Relaxed structures from a DFT study of HCO adsorbed on Mo/N-terminated β-Mo2N(001)

They can include metastable forms and reference structures, such as a clean host or a free molecule. Learned potentials proposed many of the starting structures, and made any amorphous part.

A slab (CHMo72N36O), relaxed in rev-vdW-DF2 with the first 72 atoms held:
111
Lattice="12.0037 0 0 -3.0009 9.0027 0 0 0 25" pbc="T T F"
Mo 1.511 1.5 6
Mo 7.512 1.5 6
Mo -1.49 4.501 6
Mo 4.511 4.501 6
Mo 1.51 7.502 6
Mo 7.512 7.502 6
N 0.01 0 6.094
N 6.012 0 6.094
N 3.011 3.001 6.094
N 9.013 3.001 6.094
N 0.01 6.002 6.094
N 6.012 6.002 6.094
Mo 4.511 1.5 6.188
Mo 10.513 1.5 6.188
Mo 1.511 4.501 6.188
Mo 7.512 4.501 6.188
Mo -1.49 7.502 6.188
Mo 4.511 7.502 6.188
Mo 3.011 0 7.997
Mo 9.013 0 7.997
Mo 0.01 3.001 7.997
Mo 6.012 3.001 7.997
Mo 3.011 6.002 7.997
Mo 9.013 6.002 7.997
N 1.511 1.5 8.091
N 7.512 1.5 8.091
N -1.49 4.501 8.091
N 4.511 4.501 8.091
N 1.51 7.502 8.091
N 7.512 7.502 8.091
Mo 0.01 0 8.185
Mo 6.012 0 8.185
Mo 3.011 3.001 8.185
Mo 9.013 3.001 8.185
Mo 0.01 6.002 8.185
Mo 6.012 6.002 8.185
Mo 4.511 1.5 9.993
Mo 10.513 1.5 9.993
Mo 1.511 4.501 9.993
Mo 7.512 4.501 9.993
Mo -1.49 7.502 9.993
Mo 4.511 7.502 9.993
N 3.011 0 10.088
N 9.013 0 10.088
N 0.01 3.001 10.088
N 6.012 3.001 10.088
N 3.011 6.002 10.088
N 9.013 6.002 10.088
Mo 1.511 1.5 10.182
Mo 7.512 1.5 10.182
Mo -1.49 4.501 10.182
Mo 4.511 4.501 10.182
Mo 1.51 7.502 10.182
Mo 7.512 7.502 10.182
Mo 0.01 0 11.99
Mo 6.012 0 11.99
Mo 3.011 3.001 11.99
Mo 9.013 3.001 11.99
Mo 0.01 6.002 11.99
Mo 6.012 6.002 11.99
N 4.511 1.5 12.084
N 10.513 1.5 12.084
N 1.511 4.501 12.084
N 7.512 4.501 12.084
N -1.49 7.502 12.084
N 4.511 7.502 12.084
Mo 3.011 0 12.178
Mo 9.013 0 12.178
Mo 0.01 3.001 12.178
Mo 6.012 3.001 12.178
Mo 3.011 6.002 12.178
Mo 9.013 6.002 12.178
N 0.013 0.01 14.054
Mo 7.51 1.499 14.14
N 3.005 3.014 14.069
N 9.008 3 14.051
N -0.009 6.015 14.053
N 6.023 5.993 14.059
N 3.017 8.992 14.062
Mo 1.499 1.528 14.159
Mo 4.515 1.509 14.229
Mo 1.497 4.529 14.245
Mo 4.499 4.5 14.174
Mo 10.49 4.515 14.151
Mo -1.563 7.444 14.227
Mo 1.517 7.516 14.17
Mo 7.519 7.492 14.153
Mo 10.513 1.496 14.264
Mo 7.548 4.525 14.26
Mo 4.507 7.486 14.254
Mo 5.95 2.904 16.044
Mo 0.002 3.023 15.988
Mo 9.059 3.007 16.048
Mo 0.019 6.004 16.047
Mo 3 6.007 16
Mo 9.01 6.008 15.993
Mo -2.994 8.988 16.049
Mo 6.028 8.983 15.975
Mo 3.068 0.091 16.059
Mo 5.96 0.074 16.095
Mo 3.087 2.96 16.098
Mo 6.005 5.996 16.053
N 1.419 1.533 16.301
N 7.599 1.491 16.253
N -1.493 4.536 16.338
N 4.513 4.539 16.333
N 1.506 7.48 16.317
N 7.518 7.482 16.337
C 3.928 1.446 17.451
O 5.326 1.458 17.575
H 3.418 1.64 18.424

A slab (CHMo72N36O), relaxed in rev-vdW-DF2 with the first 72 atoms held:
111
Lattice="12.0037 0 0 -3.0009 9.0027 0 0 0 25" pbc="T T F"
Mo 1.511 1.5 6
Mo 7.512 1.5 6
Mo -1.49 4.501 6
Mo 4.511 4.501 6
Mo 1.51 7.502 6
Mo 7.512 7.502 6
N 0.01 0 6.094
N 6.012 0 6.094
N 3.011 3.001 6.094
N 9.013 3.001 6.094
N 0.01 6.002 6.094
N 6.012 6.002 6.094
Mo 4.511 1.5 6.188
Mo 10.513 1.5 6.188
Mo 1.511 4.501 6.188
Mo 7.512 4.501 6.188
Mo -1.49 7.502 6.188
Mo 4.511 7.502 6.188
Mo 3.011 0 7.997
Mo 9.013 0 7.997
Mo 0.01 3.001 7.997
Mo 6.012 3.001 7.997
Mo 3.011 6.002 7.997
Mo 9.013 6.002 7.997
N 1.511 1.5 8.091
N 7.512 1.5 8.091
N -1.49 4.501 8.091
N 4.511 4.501 8.091
N 1.51 7.502 8.091
N 7.512 7.502 8.091
Mo 0.01 0 8.185
Mo 6.012 0 8.185
Mo 3.011 3.001 8.185
Mo 9.013 3.001 8.185
Mo 0.01 6.002 8.185
Mo 6.012 6.002 8.185
Mo 4.511 1.5 9.993
Mo 10.513 1.5 9.993
Mo 1.511 4.501 9.993
Mo 7.512 4.501 9.993
Mo -1.49 7.502 9.993
Mo 4.511 7.502 9.993
N 3.011 0 10.088
N 9.013 0 10.088
N 0.01 3.001 10.088
N 6.012 3.001 10.088
N 3.011 6.002 10.088
N 9.013 6.002 10.088
Mo 1.511 1.5 10.182
Mo 7.512 1.5 10.182
Mo -1.49 4.501 10.182
Mo 4.511 4.501 10.182
Mo 1.51 7.502 10.182
Mo 7.512 7.502 10.182
Mo 0.01 0 11.99
Mo 6.012 0 11.99
Mo 3.011 3.001 11.99
Mo 9.013 3.001 11.99
Mo 0.01 6.002 11.99
Mo 6.012 6.002 11.99
N 4.511 1.5 12.084
N 10.513 1.5 12.084
N 1.511 4.501 12.084
N 7.512 4.501 12.084
N -1.49 7.502 12.084
N 4.511 7.502 12.084
Mo 3.011 0 12.178
Mo 9.013 0 12.178
Mo 0.01 3.001 12.178
Mo 6.012 3.001 12.178
Mo 3.011 6.002 12.178
Mo 9.013 6.002 12.178
N 6.008 0.007 14.029
N 0.009 -0.001 14.063
N 2.999 3.009 14.058
N 9.017 2.996 14.07
N 0.008 6 14.05
N 6.011 6 14.057
Mo 1.509 7.519 14.105
Mo 1.496 1.515 14.162
Mo 7.492 1.481 14.179
Mo -1.488 4.506 14.165
Mo 4.507 4.502 14.154
Mo 7.499 7.521 14.166
Mo 4.512 1.5 14.256
Mo 10.512 1.494 14.269
Mo 1.503 4.496 14.268
Mo 7.504 4.477 14.261
Mo -1.475 7.512 14.262
Mo 4.512 7.493 14.265
Mo 3.007 0.014 15.974
Mo 0.005 3.002 15.981
Mo 3.038 2.977 16.048
Mo 6.013 2.988 15.993
Mo 6.067 5.946 16.044
Mo -0.02 5.982 16.046
Mo 9.017 6.004 15.971
Mo 3.039 6.073 16.032
Mo 6.012 8.981 16.004
Mo 9.029 3.003 16.067
Mo 3.099 8.949 16.149
Mo -2.969 8.988 16.058
N 1.459 7.525 16.208
N 1.502 1.518 16.334
N 7.532 1.532 16.342
N -1.498 4.499 16.347
N 4.522 4.492 16.308
N 7.521 7.494 16.335
C 3.665 7.932 17.891
O 3.414 6.663 18.012
H 4.245 8.346 18.752
